Relaxed surfaces of MgAl2O4 (I-42m)

Miller indices refer to the conventional cell with roughly a = 4.3 Å, c = 9.0 Å. A slab's termination, or an adsorbate's site, needn't be the most stable one. Unless it was free, the lattice is the bulk crystal's, which may come from another functional.

A (112) slab (10 Al, 5 Mg and 20 O atoms), relaxed in r2SCAN with the first 14 atoms held:
35
Lattice="5.5652 0 0 0 5.9587 0 0 0 26.9022" pbc="T T F"
O 5.173 1.586 12.193
O 5.173 4.372 12.193
O 2.802 0 12.339
O 2.698 2.979 12.502
Al 3.563 1.49 12.936
Mg 0.78 2.979 12.936
Al 3.563 4.469 12.936
O 3.578 1.393 14.709
O 3.578 4.566 14.709
O 1.207 2.979 14.855
O 1.103 0 15.019
Mg 4.75 0 15.452
Al 1.968 1.49 15.452
Al 1.968 4.469 15.452
O 1.298 0 7.237
O 0.04 2.979 7.357
O 2.354 2.979 7.439
Al 1.2 1.645 7.796
Al 1.2 4.313 7.796
Mg 3.984 2.978 8.14
O 1.157 1.422 9.616
O 1.156 4.536 9.616
O 4.271 0 9.937
O 4.37 2.979 9.963
Mg 2.322 0 10.364
Al 5.169 1.477 10.433
Al 5.169 4.481 10.433
O 2.103 1.623 17.211
O 2.102 4.336 17.211
O 5.17 0 17.306
Mg 3.427 2.979 17.743
Al 0.613 1.266 18.187
Al 0.613 4.693 18.187
O 5.362 2.979 18.26
O 1.004 0 19.336
